Relaxed structures: R-3m KBiS2(10-14) on F-43m CdSe(110)

3 cells of KBiS2(10-14) on 4 of CdSe(110), with [20-2-1] along [1-10]; the film is strained by −0.8% and −1.2% in the plane and +0.5% along its normal. The learned potential PET-MAD placed the film on the substrate, for up to three pairs of terminations. DFT then relaxed up to 6 Å on each side of the interface, with the rest of the substrate held and the rest of the film rigid, and the same atoms of each slab alone.

The interface (21 Bi, 44 Cd, 21 K, 42 S and 44 Se atoms), relaxed in r2SCAN+rVV10:
172
Lattice="8.6421 0 0 0 12.2218 0 0 0 56" pbc="T T F"
Se 2.166 1.693 6.563
Se 6.487 1.693 6.563
Se 2.166 7.804 6.563
Se 6.487 7.804 6.563
Cd 0.005 0.479 7.295
Cd 4.326 0.479 7.295
Cd 0.005 6.59 7.295
Cd 4.326 6.59 7.295
Cd 2.165 3.071 8.787
Cd 6.486 3.071 8.787
Cd 2.165 9.182 8.787
Cd 6.486 9.182 8.787
Se 0.004 4.598 8.957
Se 4.325 4.598 8.957
Se 0.004 10.708 8.957
Se 4.325 10.708 8.957
Se 2.165 1.574 11.025
Se 6.486 1.574 11.025
Se 2.165 7.685 11.025
Se 6.486 7.685 11.025
Cd 0.005 0.041 11.114
Cd 4.326 0.041 11.114
Cd 0.005 6.152 11.114
Cd 4.326 6.152 11.114
Cd 2.16 3.056 13.219
Cd 6.482 3.056 13.219
Se 0 4.583 13.219
Se 4.321 4.583 13.219
Cd 2.16 9.166 13.219
Cd 6.482 9.166 13.219
Se 0 10.694 13.219
Se 4.321 10.694 13.219
Cd 0 0 15.38
Cd 4.321 0 15.38
Se 2.16 1.528 15.38
Se 6.482 1.528 15.38
Cd 0 6.111 15.38
Cd 4.321 6.111 15.38
Se 2.16 7.639 15.38
Se 6.482 7.639 15.38
Cd 2.16 3.056 17.541
Cd 6.482 3.056 17.541
Se 0 4.583 17.541
Se 4.321 4.583 17.541
Cd 2.16 9.166 17.541
Cd 6.482 9.166 17.541
Se 0 10.694 17.541
Se 4.321 10.694 17.541
Cd 0 0 19.701
Cd 4.321 0 19.701
Se 2.16 1.528 19.701
Se 6.482 1.528 19.701
Cd 0 6.111 19.701
Cd 4.321 6.111 19.701
Se 2.16 7.639 19.701
Se 6.482 7.639 19.701
Cd 2.16 3.056 21.862
Cd 6.482 3.056 21.862
Se 0 4.583 21.862
Se 4.321 4.583 21.862
Cd 2.16 9.166 21.862
Cd 6.482 9.166 21.862
Se 0 10.694 21.862
Se 4.321 10.694 21.862
Cd 0 0.088 23.946
Se 6.48 7.529 23.934
Cd 4.323 0.076 23.973
Se 6.476 1.605 24.046
Se 2.152 7.58 23.991
Se 2.167 1.602 24.065
Cd 0.01 6.019 24.072
Cd 4.301 6.032 24.091
Cd 6.418 9.13 25.999
Cd 2.197 9.3 25.986
Se 8.591 10.661 25.999
Se 4.358 10.744 26.098
Cd 2.248 3.046 26.308
Cd 6.371 3.044 26.273
Se 8.641 4.506 26.281
Se 4.302 4.697 26.41
Cd 8.594 0.299 27.8
Cd 0.023 6.561 27.879
Se 6.505 7.856 28.257
Se 2.122 7.973 28.262
Se 2.197 1.402 28.375
Se 6.41 1.509 28.39
Cd 4.288 6.486 28.441
Cd 4.352 11.997 28.43
K 6.672 4.374 30.589
S 4.211 10.799 30.709
S 4.267 6.374 31.032
Bi 2.159 8.612 31.191
K 6.531 8.664 31.241
K 6.627 0.458 31.323
Bi 2.331 0.593 31.332
S 4.216 2.519 31.349
Bi 2.397 4.432 31.346
S 0.288 6.626 31.372
S 0.331 10.605 31.36
S 0.274 2.486 31.514
S 2.353 4.578 33.961
S 2.361 8.623 33.983
S 2.361 0.437 34.052
Bi 0.317 6.596 34.145
K 4.737 6.559 34.15
K 4.714 10.662 34.12
Bi 0.305 2.502 34.185
Bi 0.403 10.638 34.182
K 4.715 2.531 34.322
S 7.08 4.545 34.331
S 7.068 0.468 34.39
S 7.051 8.622 34.377
S 0.462 2.505 37.069
S 0.462 6.579 37.069
S 0.462 10.653 37.069
K 2.821 0.472 37.225
Bi 7.143 0.469 37.224
K 2.821 4.546 37.225
Bi 7.143 4.543 37.224
K 2.821 8.62 37.225
Bi 7.143 8.617 37.224
S 5.183 2.51 37.381
S 5.183 6.584 37.381
S 5.183 10.658 37.381
S 7.2 0.468 40.074
S 7.2 4.542 40.074
S 7.2 8.616 40.074
K 0.917 2.509 40.23
Bi 5.239 2.506 40.229
K 0.917 6.583 40.23
Bi 5.239 6.58 40.229
K 0.917 10.657 40.23
Bi 5.239 10.654 40.229
S 3.279 0.473 40.386
S 3.279 4.547 40.386
S 3.279 8.621 40.386
S 5.296 2.505 43.079
S 5.296 6.579 43.079
S 5.296 10.653 43.079
Bi 3.335 0.469 43.235
K 7.655 0.472 43.236
Bi 3.335 4.543 43.235
K 7.655 4.546 43.236
Bi 3.335 8.617 43.235
K 7.655 8.62 43.236
S 1.375 2.51 43.392
S 1.375 6.584 43.392
S 1.375 10.658 43.392
S 3.411 0.469 46.134
S 3.411 4.543 46.134
S 3.411 8.617 46.134
K 5.742 2.506 46.229
K 5.742 6.58 46.229
K 5.742 10.654 46.229
Bi 1.525 2.507 46.363
Bi 1.525 6.581 46.363
Bi 1.525 10.655 46.363
S 8.103 0.469 46.501
S 8.103 4.543 46.501
S 8.103 8.617 46.501
S 1.515 2.504 49.041
S 1.515 6.578 49.041
S 1.515 10.652 49.041
Bi 8.041 0.471 49.114
Bi 8.041 4.544 49.114
Bi 8.041 8.618 49.114
S 6.231 2.505 49.297
S 6.231 6.579 49.297
S 6.231 10.653 49.297
K 3.848 0.466 49.421
K 3.848 4.54 49.421
K 3.848 8.614 49.421

The strained slab of R-3m KBiS2(10-14) alone (21 Bi, 21 K and 42 S atoms), relaxed in r2SCAN+rVV10:
84
Lattice="8.6421 0 0 0 12.2218 0 0 0 32" pbc="T T F"
K 6.615 0.475 6.832
K 6.615 4.549 6.828
K 6.615 8.623 6.83
S 4.223 2.513 6.942
S 4.223 6.587 6.943
S 4.222 10.66 6.942
Bi 2.406 0.478 7.141
Bi 2.406 4.552 7.142
Bi 2.406 8.626 7.141
S 0.305 2.512 7.204
S 0.304 6.586 7.204
S 0.305 10.66 7.204
S 2.356 0.476 9.752
S 2.356 4.55 9.752
S 2.356 8.624 9.752
Bi 0.29 2.514 9.889
Bi 0.29 6.587 9.889
Bi 0.29 10.661 9.889
K 4.711 2.513 10.002
K 4.711 6.587 10.003
K 4.711 10.661 10.003
S 7.047 0.476 10.096
S 7.047 4.55 10.096
S 7.047 8.624 10.096
S 0.44 2.513 12.841
S 0.44 6.587 12.841
S 0.44 10.661 12.841
K 2.799 0.48 12.998
Bi 7.122 0.477 12.997
K 2.799 4.554 12.998
Bi 7.122 4.551 12.997
K 2.799 8.628 12.998
Bi 7.122 8.625 12.997
S 5.161 2.518 13.154
S 5.161 6.592 13.154
S 5.161 10.666 13.154
S 7.178 0.476 15.847
S 7.178 4.55 15.847
S 7.178 8.624 15.847
K 0.895 2.517 16.003
Bi 5.218 2.514 16.002
K 0.895 6.591 16.003
Bi 5.218 6.588 16.002
K 0.895 10.665 16.003
Bi 5.218 10.662 16.002
S 3.257 0.481 16.159
S 3.257 4.555 16.159
S 3.257 8.629 16.159
S 5.274 2.513 18.852
S 5.274 6.587 18.852
S 5.274 10.661 18.852
Bi 3.314 0.477 19.008
K 7.633 0.48 19.009
Bi 3.314 4.551 19.008
K 7.633 4.554 19.009
Bi 3.314 8.625 19.008
K 7.633 8.628 19.009
S 1.353 2.518 19.165
S 1.353 6.592 19.165
S 1.353 10.666 19.165
S 3.389 0.476 21.907
S 3.389 4.55 21.907
S 3.389 8.624 21.907
K 5.72 2.514 22.002
K 5.72 6.587 22.002
K 5.72 10.661 22.002
Bi 1.503 2.515 22.136
Bi 1.503 6.589 22.136
Bi 1.503 10.663 22.136
S 8.081 0.477 22.274
S 8.081 4.551 22.274
S 8.081 8.625 22.274
S 1.494 2.512 24.814
S 1.494 6.586 24.814
S 1.494 10.66 24.814
Bi 8.019 0.478 24.887
Bi 8.019 4.552 24.887
Bi 8.019 8.626 24.887
S 6.209 2.513 25.07
S 6.209 6.587 25.07
S 6.209 10.661 25.07
K 3.826 0.474 25.194
K 3.826 4.548 25.194
K 3.826 8.622 25.194
